Relaxed point defects in Hf7Pd8Sb4Sn4 (I-4m2)

Each is one defect in a periodic cell, named by the atoms that it adds and removes. Nearby atoms may have rearranged, and its site needn't be the most stable one. Unless it was free, the lattice is the bulk crystal's, which may come from another functional.

Hf in place of one Pd atom (Hf29Pd31Sb16Sn16, charge -2), relaxed in r2SCAN+rVV10:
92
Lattice="-8.8756 -8.8756 0 8.8756 -8.8756 0 0 0 12.6121" pbc="T T T"
Sb -2.174 -15.56 0.006
Sb 2.179 -15.562 0.024
Hf 0.01 -13.246 0.01
Sb -2.134 -11.013 0.01
Sb -2.135 -6.738 0.01
Hf 0.009 -4.505 0.01
Hf -4.427 -4.428 0.001
Hf 4.448 -4.448 0.001
Sb -2.173 -2.191 0.006
Sb 2.179 -2.188 0.023
Pd -2.237 -13.286 1.539
Pd 2.245 -13.275 1.54
Pd -2.237 -4.465 1.539
Pd 2.245 -4.475 1.54
Pd -6.558 -8.875 1.594
Pd -2.304 -8.875 1.636
Pd 2.3 -8.875 1.614
Pd 6.561 -8.875 1.579
Sn 8.869 -8.875 2.956
Sn -0.002 -13.256 3.119
Hf 6.645 -11.102 3.117
Sn -0.005 -8.875 3.079
Sn 4.444 -8.875 3.141
Hf 6.645 -6.649 3.117
Sn -0.002 -4.495 3.119
Hf 2.228 -15.519 3.151
Hf -2.237 -11.08 3.176
Hf 2.229 -11.075 3.156
Sn -4.453 -8.875 3.169
Hf -2.238 -6.671 3.176
Hf 2.229 -6.676 3.156
Sn -4.436 -4.437 3.227
Sn 4.439 -4.438 3.227
Hf 2.228 -2.231 3.15
Pd -0.022 -15.475 4.64
Pd -0.022 -2.275 4.64
Pd -4.467 -11.026 4.689
Pd 4.455 -11.009 4.671
Pd -4.467 -6.723 4.69
Pd 4.455 -6.742 4.671
Pd 0.001 -11.069 4.763
Pd 0.001 -6.682 4.763
Hf 8.774 -8.875 5.988
Sb -2.261 -15.455 6.281
Hf 0.036 -13.321 6.282
Sb -2.295 -11.145 6.299
Sb 2.29 -11.127 6.276
Hf -4.526 -8.875 6.326
Hf -0.007 -8.876 6.312
Hf 4.506 -8.875 6.299
Sb -2.295 -6.606 6.3
Sb 2.29 -6.624 6.276
Hf 0.036 -4.43 6.282
Sb -2.262 -2.296 6.281
Sb -6.654 -11.09 6.355
Sb -6.655 -6.661 6.355
Pd 2.239 -8.876 7.833
Pd 6.742 -8.875 7.84
Pd -2.114 -13.304 7.904
Pd 2.159 -13.24 7.906
Pd -2.23 -8.876 7.859
Pd 2.159 -4.511 7.905
Pd -2.114 -4.447 7.905
Hf -7.077 -8.875 8.06
Sn -4.398 -13.342 9.37
Sn 0.005 -13.278 9.44
Hf -2.217 -11.078 9.448
Hf 2.234 -11.079 9.447
Sn -4.551 -8.876 9.416
Sn 4.478 -8.875 9.432
Hf -2.218 -6.673 9.449
Hf 2.234 -6.672 9.447
Sn 0.005 -4.473 9.44
Sn -4.398 -4.409 9.37
Hf -2.187 -15.521 9.457
Hf 2.292 -15.355 9.542
Sn 0.007 -8.876 9.491
Hf 2.293 -2.396 9.541
Hf -2.187 -2.23 9.457
Sn 8.684 -8.875 9.936
Pd 0.014 -11.141 10.978
Pd 0.014 -6.61 10.979
Pd -0.007 -15.342 11.079
Pd -4.382 -11.123 11.097
Pd 4.451 -11.091 11.053
Pd 4.45 -6.66 11.053
Pd -4.383 -6.628 11.098
Pd -0.006 -2.408 11.078
Sb 2.17 -11.014 12.594
Hf -4.416 -8.876 12.6
Hf 4.436 -8.875 12.603
Sb 2.17 -6.737 12.594

Hf in place of one Pd atom (Hf29Pd31Sb16Sn16, charge -4, atomic moments summing to 1.6 μB), loosely relaxed in r2SCAN+rVV10:
92
Lattice="-8.8756 -8.8756 0 8.8756 -8.8756 0 0 0 12.6121" pbc="T T T"
Sb 2.16 -15.579 0.017
Hf 0.002 -13.287 -0.001
Hf 4.441 -13.303 0.005
Sb -2.139 -11.029 0.009
Sb 6.702 -11.037 0.005
Hf 4.431 -8.876 0.011
Sb -2.139 -6.722 0.009
Sb 6.703 -6.714 0.005
Hf 0.002 -4.464 -0.001
Hf 4.441 -4.447 0.005
Sb 2.16 -2.172 0.017
Pd -2.231 -13.309 1.534
Pd 2.23 -13.293 1.542
Pd 2.23 -4.458 1.542
Pd -2.231 -4.441 1.534
Pd -6.574 -8.875 1.595
Pd -2.284 -8.875 1.618
Pd 2.289 -8.876 1.617
Pd 6.563 -8.875 1.609
Sn 8.874 -8.875 3.035
Sn -0.005 -13.288 3.13
Hf 6.651 -11.095 3.141
Sn -4.443 -8.875 3.141
Sn -0.002 -8.875 3.084
Sn 4.432 -8.875 3.146
Hf 6.651 -6.656 3.141
Sn -0.005 -4.463 3.13
Sn 4.437 -13.3 3.208
Hf -6.656 -11.093 3.17
Hf -2.216 -11.09 3.151
Hf 2.222 -11.086 3.152
Hf -6.656 -6.658 3.17
Hf -2.216 -6.661 3.151
Hf 2.222 -6.665 3.152
Sn 4.437 -4.45 3.208
Pd -4.416 -11.054 4.639
Pd -4.416 -6.696 4.639
Pd -0.03 -15.493 4.689
Pd 4.437 -11.01 4.67
Pd 4.437 -6.741 4.67
Pd -0.03 -2.258 4.689
Pd 0.008 -11.083 4.754
Pd 0.009 -6.668 4.754
Hf 8.816 -8.875 6.211
Sb -2.295 -15.454 6.298
Hf 0.02 -13.334 6.304
Sb -6.591 -11.151 6.302
Sb -2.274 -11.163 6.298
Sb 2.282 -11.145 6.288
Hf -4.394 -8.875 6.253
Hf 0.005 -8.875 6.3
Hf 4.441 -8.875 6.294
Sb -6.591 -6.6 6.302
Sb -2.273 -6.588 6.298
Sb 2.282 -6.606 6.289
Hf 0.021 -4.417 6.304
Sb -2.295 -2.297 6.298
Pd 2.21 -8.875 7.842
Pd -2.145 -13.308 7.919
Pd 2.149 -13.247 7.919
Hf -6.768 -8.875 7.89
Pd -2.165 -8.875 7.853
Pd 6.593 -8.875 7.854
Pd 2.15 -4.504 7.92
Pd -2.145 -4.443 7.92
Sn -0.013 -13.3 9.448
Sn 4.454 -13.293 9.389
Sn -4.46 -8.875 9.445
Sn -0.012 -4.451 9.448
Sn 4.454 -4.458 9.389
Hf 2.244 -15.436 9.521
Hf -2.224 -11.08 9.453
Hf 2.22 -11.089 9.459
Sn 0.012 -8.875 9.52
Sn 4.418 -8.875 9.465
Hf -2.224 -6.671 9.454
Hf 2.22 -6.662 9.459
Hf 6.668 -6.669 9.458
Hf 2.244 -2.315 9.521
Hf -2.207 -2.206 9.458
Sn 8.791 -8.875 9.635
Pd 0.007 -11.157 10.991
Pd 0.007 -6.594 10.991
Pd -0.033 -15.403 11.054
Pd -4.394 -11.128 11.109
Pd 4.435 -11.092 11.078
Pd 4.435 -6.659 11.079
Pd -4.394 -6.623 11.109
Pd -0.033 -2.348 11.053
Sb 2.155 -11.025 12.607
Hf -4.421 -8.876 12.602
Sb 2.155 -6.726 12.607

Hf in place of one Pd atom (Hf29Pd31Sb16Sn16, charge -1, atomic moments summing to 2.4 μB), relaxed in r2SCAN+rVV10:
92
Lattice="-8.8756 -8.8756 0 8.8756 -8.8756 0 0 0 12.6121" pbc="T T T"
Hf 4.446 -13.302 0.01
Sb -6.711 -11.035 0.013
Sb -2.133 -11.035 0.015
Sb 2.153 -11.032 0
Sb 6.705 -11.03 0.005
Hf -4.416 -8.875 0.001
Hf 4.425 -8.876 0.016
Sb -6.711 -6.714 0.011
Sb -2.134 -6.716 0.016
Sb 2.153 -6.719 0.001
Sb 6.707 -6.721 0.005
Hf 4.446 -4.449 0.011
Pd -2.222 -13.319 1.536
Pd 2.228 -13.307 1.539
Pd -2.223 -4.432 1.538
Pd 2.228 -4.444 1.54
Pd -6.572 -8.874 1.611
Pd -2.286 -8.875 1.621
Pd 2.285 -8.875 1.617
Pd 6.56 -8.875 1.615
Sn 8.87 -8.875 3.035
Sn -0.001 -13.294 3.135
Hf -2.209 -11.093 3.146
Hf 2.217 -11.087 3.146
Hf 6.644 -11.089 3.146
Sn -4.439 -8.875 3.137
Sn -0.002 -8.875 3.085
Sn 4.424 -8.875 3.149
Hf -2.21 -6.658 3.147
Hf 2.217 -6.663 3.146
Hf 6.643 -6.661 3.145
Sn -0.001 -4.455 3.136
Sn 4.439 -13.301 3.203
Hf -6.653 -6.652 3.156
Sn 4.439 -4.449 3.202
Hf 2.224 -2.222 3.156
Pd -4.408 -11.046 4.643
Pd -4.41 -6.704 4.644
Pd -0.033 -15.504 4.705
Pd 4.424 -11.017 4.675
Pd 4.424 -6.733 4.674
Pd -0.031 -2.245 4.707
Pd 0.004 -11.083 4.756
Pd 0.003 -6.667 4.757
Hf -4.357 -8.875 6.239
Hf 8.717 -8.873 6.178
Sb 2.286 -15.424 6.281
Hf 0.014 -13.317 6.307
Sb -2.267 -11.163 6.303
Sb 6.565 -11.178 6.297
Sb 2.272 -11.137 6.295
Hf 0.003 -8.875 6.306
Hf 4.421 -8.875 6.29
Sb -2.268 -6.587 6.304
Sb 2.272 -6.614 6.295
Sb 6.564 -6.572 6.296
Hf 0.015 -4.434 6.307
Sb 2.29 -2.332 6.279
Hf -6.74 -8.879 7.819
Pd 6.579 -8.875 7.847
Pd -2.138 -13.313 7.923
Pd 2.151 -13.252 7.927
Pd -2.173 -8.875 7.865
Pd 2.202 -8.875 7.853
Pd 2.151 -4.5 7.929
Pd -2.137 -4.437 7.923
Sn 4.458 -13.29 9.391
Sn 4.458 -4.461 9.393
Hf 2.267 -15.422 9.533
Sn -0.009 -13.312 9.451
Hf -2.211 -11.089 9.468
Hf 2.217 -11.088 9.47
Hf 6.653 -11.088 9.464
Sn -4.453 -8.876 9.458
Sn 0.006 -8.875 9.54
Sn 4.413 -8.876 9.473
Sn 8.817 -8.876 9.546
Hf -2.21 -6.661 9.468
Hf 2.217 -6.663 9.471
Hf 6.652 -6.662 9.464
Sn -0.009 -4.439 9.452
Hf 2.267 -2.332 9.538
Pd -0.021 -15.435 11.025
Pd 0.006 -11.172 10.995
Pd 0.006 -6.579 10.996
Pd -0.022 -2.316 11.027
Pd -4.393 -11.128 11.111
Pd 4.435 -11.096 11.08
Pd 4.435 -6.656 11.081
Pd -4.393 -6.623 11.109
Hf 0.006 -13.314 12.603
Hf 0.005 -4.437 12.605

Hf in place of one Pd atom (Hf29Pd31Sb16Sn16, charge -3, atomic moments summing to 0.9 μB), loosely relaxed in r2SCAN+rVV10:
92
Lattice="-8.8756 -8.8756 0 8.8756 -8.8756 0 0 0 12.6121" pbc="T T T"
Sb -2.181 -15.566 0.009
Sb 2.167 -15.562 0.028
Hf 4.442 -13.303 0
Hf 0.005 -13.249 0.014
Sb -2.142 -11.016 0.005
Sb -2.142 -6.734 0.005
Hf 0.005 -4.502 0.014
Hf 4.442 -4.448 0
Sb -2.181 -2.184 0.009
Sb 2.167 -2.189 0.028
Pd -2.241 -13.288 1.539
Pd 2.241 -13.274 1.543
Pd -2.241 -4.463 1.539
Pd 2.241 -4.477 1.543
Pd -6.568 -8.875 1.59
Pd -2.293 -8.875 1.623
Pd 2.296 -8.875 1.615
Pd 6.558 -8.875 1.585
Sn 8.867 -8.875 2.969
Sn -0.006 -13.261 3.121
Hf 6.646 -11.101 3.122
Sn -0.004 -8.875 3.08
Sn 4.44 -8.875 3.143
Hf 6.646 -6.649 3.122
Sn -0.006 -4.49 3.121
Hf 2.223 -15.52 3.158
Sn 4.436 -13.308 3.227
Hf -2.233 -11.08 3.168
Hf 2.228 -11.076 3.158
Sn -4.451 -8.875 3.151
Hf -2.233 -6.67 3.168
Hf 2.228 -6.675 3.158
Sn 4.436 -4.443 3.227
Hf 2.222 -2.23 3.158
Pd -0.028 -15.479 4.647
Pd -0.029 -2.272 4.646
Pd -4.452 -11.034 4.673
Pd 4.451 -11.006 4.675
Pd -4.452 -6.716 4.673
Pd 4.451 -6.745 4.675
Pd 0.003 -11.072 4.762
Pd 0.003 -6.68 4.762
Hf 8.815 -8.876 6.049
Sb -2.264 -15.459 6.286
Hf 0.031 -13.328 6.286
Sb -2.289 -11.151 6.299
Sb -6.637 -11.111 6.341
Sb 2.288 -11.131 6.281
Hf -4.478 -8.875 6.297
Hf 0.001 -8.876 6.31
Hf 4.5 -8.875 6.303
Sb -6.637 -6.639 6.341
Sb -2.289 -6.6 6.299
Sb 2.289 -6.62 6.281
Hf 0.032 -4.423 6.286
Sb -2.265 -2.293 6.286
Pd 2.236 -8.875 7.838
Pd 6.717 -8.876 7.849
Pd -2.125 -13.306 7.908
Pd 2.156 -13.239 7.91
Pd -2.205 -8.876 7.857
Pd 2.156 -4.511 7.91
Pd -2.125 -4.445 7.908
Hf -6.925 -8.875 7.999
Sn -4.407 -13.335 9.372
Sn -0.003 -13.284 9.443
Hf 2.231 -11.083 9.45
Sn -4.503 -8.875 9.427
Sn 4.469 -8.875 9.439
Hf -2.22 -6.67 9.45
Sn -0.003 -4.467 9.443
Sn -4.407 -4.415 9.372
Hf -2.187 -15.53 9.457
Hf 2.247 -15.384 9.535
Hf -2.22 -11.081 9.45
Sn 0.01 -8.875 9.5
Hf 2.231 -6.668 9.45
Hf 2.247 -2.367 9.535
Hf -2.187 -2.221 9.457
Sn 8.747 -8.876 9.85
Pd 0.01 -11.144 10.983
Pd 0.01 -6.607 10.983
Pd -0.029 -15.353 11.088
Pd -4.395 -11.123 11.099
Pd 4.446 -11.09 11.056
Pd 4.446 -6.661 11.056
Pd -4.394 -6.628 11.099
Pd -0.029 -2.398 11.088
Sb 2.166 -11.015 12.596
Hf -4.423 -8.875 12.598
Hf 4.432 -8.875 12.608
Sb 2.166 -6.735 12.597

Pd in place of one Hf atom (Hf27Pd33Sb16Sn16, charge +3, atomic moments summing to 0.8 μB), relaxed in r2SCAN+rVV10:
92
Lattice="-8.8756 -8.8756 0 8.8756 -8.8756 0 0 0 12.6121" pbc="T T T"
Sb -2.159 -11.035 0.002
Hf -4.44 -8.876 0.03
Hf 4.443 -8.876 0.027
Sb -6.727 -6.73 0.001
Sb -2.159 -6.717 0.002
Hf -4.433 -4.435 0.002
Hf 4.442 -4.442 0.002
Sb 2.149 -2.147 0.001
Pd -2.233 -13.313 1.53
Pd 2.237 -13.315 1.535
Pd -2.233 -4.439 1.531
Pd 2.237 -4.438 1.536
Pd -6.588 -8.876 1.643
Pd -2.291 -8.876 1.617
Pd 2.286 -8.876 1.615
Pd 6.587 -8.876 1.63
Sn -0.004 -13.276 3.11
Sn -0.008 -8.876 3.076
Sn -0.004 -4.475 3.111
Sn -4.438 -13.309 3.226
Hf -2.222 -11.09 3.166
Hf 2.237 -11.088 3.156
Hf 6.642 -11.105 3.155
Sn -4.441 -8.876 3.172
Sn 4.428 -8.876 3.16
Sn 8.862 -8.876 3.156
Hf -2.223 -6.662 3.166
Hf 2.238 -6.665 3.156
Hf -6.639 -6.641 3.165
Hf 6.642 -6.647 3.155
Sn -4.439 -4.443 3.226
Hf 2.238 -2.236 3.166
Pd -0.01 -15.457 4.671
Pd -4.448 -11.023 4.715
Pd 4.446 -11.027 4.705
Pd -4.449 -6.729 4.715
Pd 4.446 -6.726 4.705
Pd -0.009 -2.294 4.673
Pd 0.004 -11.084 4.764
Pd 0.004 -6.669 4.764
Sb 2.168 -15.566 6.301
Hf 0.008 -13.323 6.295
Sb -2.282 -11.159 6.306
Sb 2.273 -11.163 6.31
Sb 6.653 -11.085 6.301
Pd -8.864 -8.873 6.312
Hf -4.434 -8.876 6.33
Hf 0.008 -8.876 6.306
Hf 4.437 -8.877 6.309
Sb 6.654 -6.669 6.302
Sb -2.282 -6.594 6.306
Sb 2.273 -6.59 6.31
Hf 0.008 -4.429 6.295
Sb 2.171 -2.188 6.3
Pd -2.199 -8.876 7.847
Pd 2.203 -8.877 7.845
Pd -2.142 -13.33 7.902
Pd 2.148 -13.336 7.906
Pd 6.558 -8.878 7.929
Pd -2.142 -4.422 7.902
Pd 2.148 -4.418 7.906
Pd -6.553 -8.877 7.953
Sn 0.001 -13.316 9.445
Sn 4.435 -13.312 9.377
Sn 8.851 -8.876 9.414
Sn 0 -4.436 9.446
Sn 4.435 -4.441 9.377
Hf -2.223 -15.524 9.453
Hf -6.618 -11.105 9.462
Hf -2.202 -11.11 9.45
Hf 2.224 -11.111 9.457
Sn -4.386 -8.876 9.503
Sn -0.001 -8.876 9.529
Sn 4.391 -8.876 9.494
Hf -6.618 -6.648 9.462
Hf -2.202 -6.642 9.45
Hf 2.224 -6.642 9.457
Hf -2.223 -2.228 9.453
Pd 0.011 -15.465 10.973
Pd 0 -11.164 10.995
Pd 0.001 -6.587 10.995
Pd 0.011 -2.287 10.974
Pd -4.427 -11.112 11.082
Pd 4.442 -11.11 11.078
Pd -4.427 -6.641 11.082
Pd 4.442 -6.643 11.078
Hf 0.009 -13.32 12.588
Sb 2.15 -11.032 12.608
Sb 2.15 -6.72 12.608
Sb 6.726 -6.727 12.606
Hf 0.009 -4.432 12.589
Sb -2.15 -2.15 12.607

Sn in place of one Pd atom (Hf28Pd31Sb16Sn17, charge +2), relaxed in r2SCAN+rVV10:
92
Lattice="-8.8756 -8.8756 0 8.8756 -8.8756 0 0 0 12.6121" pbc="T T T"
Sb -2.133 -15.594 -0.001
Hf 4.443 -8.866 0.012
Sb -2.145 -2.159 -0.001
Pd -2.216 -13.299 1.522
Pd 2.231 -13.201 1.549
Pd 2.231 -4.487 1.539
Pd -2.239 -4.45 1.532
Pd -2.368 -8.873 1.609
Pd 2.292 -8.855 1.623
Pd 6.583 -8.879 1.617
Sn -6.859 -9.136 1.716
Hf -2.242 -15.499 3.139
Hf 2.221 -15.456 3.091
Sn -0.002 -13.293 3.14
Hf -2.207 -11.098 3.149
Sn -0.031 -8.871 3.052
Hf -2.24 -6.662 3.135
Sn -4.393 -13.348 3.222
Sn 4.425 -13.306 3.219
Hf 2.218 -11.054 3.158
Sn -4.46 -8.934 3.176
Sn 4.438 -8.874 3.152
Hf 2.218 -6.671 3.17
Sn -0.05 -4.485 3.152
Hf -2.254 -2.259 3.159
Sn 8.678 -8.888 3.283
Hf 2.223 -2.542 3.38
Pd -4.465 -6.757 4.639
Pd 0.016 -15.52 4.749
Pd -0.001 -11.079 4.749
Pd -4.401 -11.044 4.721
Pd 4.431 -11.016 4.688
Pd 4.443 -6.743 4.692
Pd -0.017 -6.683 4.759
Pd -0.027 -2.245 4.815
Sb -2.276 -15.465 6.305
Sb 2.282 -15.46 6.284
Hf 0.003 -13.305 6.312
Sb 6.569 -11.153 6.326
Sb -2.255 -11.15 6.314
Sb 2.275 -11.143 6.3
Hf -4.426 -8.875 6.306
Hf 0.005 -8.877 6.302
Hf 4.444 -8.875 6.306
Sb -2.305 -6.592 6.281
Sb 2.278 -6.599 6.302
Hf 0.007 -4.466 6.322
Hf 0.007 -17.742 6.354
Sb -6.586 -11.16 6.354
Pd -6.655 -8.856 7.839
Pd -2.208 -8.867 7.837
Pd 2.215 -8.869 7.839
Pd -2.132 -13.309 7.928
Pd 2.137 -13.301 7.907
Pd 6.675 -8.863 7.863
Pd 2.145 -4.45 7.933
Pd -2.126 -4.438 7.908
Sn 4.448 -13.276 9.343
Hf 2.24 -15.498 9.429
Sn -4.432 -13.309 9.389
Hf -6.653 -11.085 9.415
Sn -4.43 -8.861 9.441
Hf -2.187 -6.645 9.427
Hf -2.191 -15.52 9.469
Sn 0.009 -13.305 9.457
Hf -2.21 -11.089 9.454
Hf 2.225 -11.085 9.452
Sn -8.858 -8.867 9.538
Sn 0.005 -8.872 9.51
Sn 4.443 -8.86 9.45
Hf 2.227 -6.66 9.461
Sn 0.004 -4.442 9.459
Hf -2.207 -2.218 9.453
Pd 0.032 -15.452 11.003
Pd -0.006 -11.157 10.979
Pd -4.36 -6.605 10.983
Pd 0.001 -6.591 10.988
Pd 0.013 -2.298 10.993
Pd -4.429 -11.068 11.066
Pd 4.452 -11.075 11.057
Pd 4.463 -6.646 11.069
Sb 2.282 -15.375 12.519
Sb 2.198 -2.336 12.496
Hf -4.402 -13.329 12.606
Hf 0.013 -13.275 12.592
Hf 4.459 -13.261 12.578
Sb -2.169 -11.01 12.599
Sb 2.153 -10.98 12.585
Hf -4.501 -8.789 12.59
Sb -2.163 -6.73 12.595
Sb 2.165 -6.738 12.588
Hf -0.019 -4.474 12.607

Sn in place of one Pd atom (Hf28Pd31Sb16Sn17, charge -4), relaxed in r2SCAN+rVV10:
92
Lattice="-8.8756 -8.8756 0 8.8756 -8.8756 0 0 0 12.6121" pbc="T T T"
Hf 0.012 -13.255 0.004
Hf -4.435 -8.883 0.001
Hf 4.447 -8.876 0.005
Sb -2.099 -6.763 0.008
Sb 6.663 -6.701 0.03
Sb 2.141 -15.576 0.102
Pd -2.228 -13.305 1.538
Pd 2.234 -4.473 1.537
Pd -2.22 -4.449 1.512
Pd 2.226 -13.279 1.57
Pd -6.581 -8.919 1.585
Pd -2.292 -8.913 1.621
Pd 2.303 -8.882 1.613
Pd 6.584 -8.893 1.61
Sn -0.007 -13.316 3.146
Sn 0.008 -8.9 3.063
Sn 4.448 -8.886 3.146
Hf -2.179 -6.678 3.117
Hf 2.243 -6.678 3.15
Sn 0.002 -4.479 3.117
Hf -2.222 -2.241 3.126
Sn 0.009 -0.03 3.062
Hf -2.22 -11.111 3.151
Hf 2.235 -11.094 3.164
Sn -4.453 -8.892 3.151
Hf -6.659 -6.679 3.16
Hf 6.672 -6.672 3.158
Sn 4.445 -4.468 3.208
Sn -4.422 -4.44 3.203
Hf 2.216 -2.238 3.163
Pd -4.397 -11.072 4.637
Pd -4.326 -6.723 4.605
Pd -0.01 -15.553 4.728
Pd 0 -11.091 4.744
Pd 4.458 -11.021 4.68
Pd 4.457 -6.756 4.684
Pd 0.028 -6.694 4.739
Pd -0.047 -2.286 4.674
Sb 2.402 -15.195 6.101
Sb 2.288 -2.408 6.235
Hf 0.02 -13.335 6.283
Sb -2.298 -11.144 6.281
Sb 2.275 -11.123 6.279
Hf -8.665 -8.946 6.265
Hf -4.804 -8.91 6.295
Hf -0.028 -8.889 6.302
Hf 4.488 -8.892 6.313
Sb -2.276 -6.636 6.275
Sb 2.295 -6.644 6.284
Sb 6.63 -6.634 6.304
Hf 0.019 -4.455 6.277
Sb -2.247 -2.29 6.296
Pd -2.288 -8.883 7.817
Pd 2.214 -8.895 7.848
Pd -2.156 -13.318 7.888
Pd 2.152 -13.218 7.922
Pd 6.721 -8.898 7.86
Pd -2.136 -4.48 7.882
Pd 2.155 -4.548 7.918
Sn -6.91 -8.378 8.286
Hf 2.19 -2.227 9.32
Sn -0.058 -13.263 9.441
Sn 4.504 -13.237 9.368
Hf -2.25 -11.105 9.414
Sn 4.459 -8.887 9.436
Hf -2.227 -6.674 9.438
Hf 2.224 -6.693 9.44
Hf 6.649 -6.657 9.443
Sn -0.005 -4.48 9.424
Sn 4.429 -4.446 9.364
Hf -2.194 -2.249 9.425
Hf 2.215 -11.089 9.489
Sn -4.408 -8.88 9.497
Sn -0.041 -8.882 9.469
Hf 2.25 -15.051 9.828
Sn 8.646 -8.888 9.889
Pd -4.462 -11.12 11.039
Pd -0.028 -11.129 10.985
Pd 4.427 -6.66 11.049
Pd 0.017 -6.62 10.965
Pd 0.032 -2.386 11.009
Pd -0.085 -15.382 11.091
Pd 4.451 -11.076 11.079
Pd -4.352 -6.637 11.113
Hf 4.431 -13.303 12.609
Sb -2.198 -11.041 12.59
Sb 2.154 -11.023 12.608
Sb 2.158 -6.746 12.596
Hf 0.012 -4.492 12.601
Hf 4.431 -4.444 12.6
Sb -2.136 -2.172 12.598
Sb 2.17 -2.19 12.596

Sn in place of one Pd atom (Hf28Pd31Sb16Sn17, charge -1, atomic moments summing to 0.7 μB), relaxed in r2SCAN+rVV10:
92
Lattice="-8.8756 -8.8756 0 8.8756 -8.8756 0 0 0 12.6121" pbc="T T T"
Sb -2.134 -15.595 0.007
Hf 4.451 -8.877 0.012
Sb -2.133 -2.158 0.007
Pd -2.222 -13.305 1.536
Sn -6.92 -8.871 1.549
Pd -2.221 -4.448 1.536
Pd 2.225 -13.163 1.595
Pd -2.383 -8.876 1.627
Pd 2.29 -8.877 1.643
Pd 6.593 -8.877 1.627
Pd 2.225 -4.591 1.595
Hf -2.245 -11.09 3.137
Sn -4.526 -8.875 3.147
Sn -0.045 -8.876 3.053
Hf -2.244 -6.663 3.137
Hf -2.239 -15.504 3.154
Hf 2.201 -15.35 3.195
Sn -0.03 -13.268 3.157
Sn 4.45 -13.29 3.231
Hf 2.219 -11.052 3.187
Sn 4.451 -8.876 3.156
Hf 2.22 -6.702 3.187
Sn -0.029 -4.485 3.157
Sn 4.449 -4.463 3.231
Hf 2.201 -2.399 3.19
Hf -2.239 -2.249 3.154
Sn 8.712 -8.876 3.287
Pd -4.443 -11.018 4.674
Pd 4.442 -11.01 4.704
Pd -4.442 -6.734 4.676
Pd 4.442 -6.742 4.705
Pd -0.007 -15.496 4.786
Pd -0.017 -11.065 4.765
Pd -0.017 -6.688 4.765
Pd -0.005 -2.257 4.786
Sb 2.284 -15.458 6.307
Hf 0.008 -13.295 6.318
Sb -2.294 -11.156 6.291
Sb 6.594 -11.152 6.324
Sb 2.276 -11.145 6.307
Hf -8.867 -8.876 6.343
Hf -4.448 -8.876 6.293
Hf 0 -8.876 6.307
Hf 4.458 -8.876 6.31
Sb -2.293 -6.597 6.292
Sb 2.276 -6.606 6.307
Sb 6.593 -6.6 6.325
Hf 0.008 -4.458 6.318
Sb 2.284 -2.294 6.307
Pd -2.213 -8.876 7.826
Pd 2.22 -8.875 7.841
Pd -2.12 -13.311 7.915
Pd 2.143 -13.298 7.919
Pd -6.657 -8.876 7.852
Pd 6.68 -8.876 7.873
Pd 2.143 -4.453 7.92
Pd -2.12 -4.441 7.914
Hf 2.236 -15.51 9.441
Sn 4.455 -13.287 9.354
Hf -2.194 -11.1 9.436
Sn -4.428 -8.876 9.438
Sn 4.446 -8.876 9.449
Hf -2.194 -6.652 9.436
Sn 4.455 -4.465 9.355
Hf 2.236 -2.242 9.441
Hf -2.19 -15.531 9.473
Sn 0.01 -13.309 9.466
Hf 2.232 -11.091 9.465
Sn 0.006 -8.876 9.501
Hf 2.232 -6.661 9.465
Sn 0.01 -4.443 9.466
Hf -2.189 -2.221 9.472
Sn -8.849 -8.876 9.558
Pd 0.02 -15.448 11.006
Pd -4.364 -11.122 10.986
Pd -0.001 -11.149 10.979
Pd -4.364 -6.629 10.986
Pd 0 -6.603 10.979
Pd 0.022 -2.304 11.007
Pd 4.461 -11.084 11.055
Pd 4.46 -6.668 11.056
Sb 2.273 -15.282 12.508
Sb 2.273 -2.467 12.512
Hf 0.01 -13.264 12.603
Hf 4.457 -13.271 12.587
Sb -2.172 -11.01 12.599
Sb 2.164 -10.974 12.587
Hf -4.549 -8.876 12.566
Sb 2.163 -6.78 12.587
Sb -2.172 -6.743 12.598
Hf 0.011 -4.488 12.604
Hf 4.457 -4.481 12.587
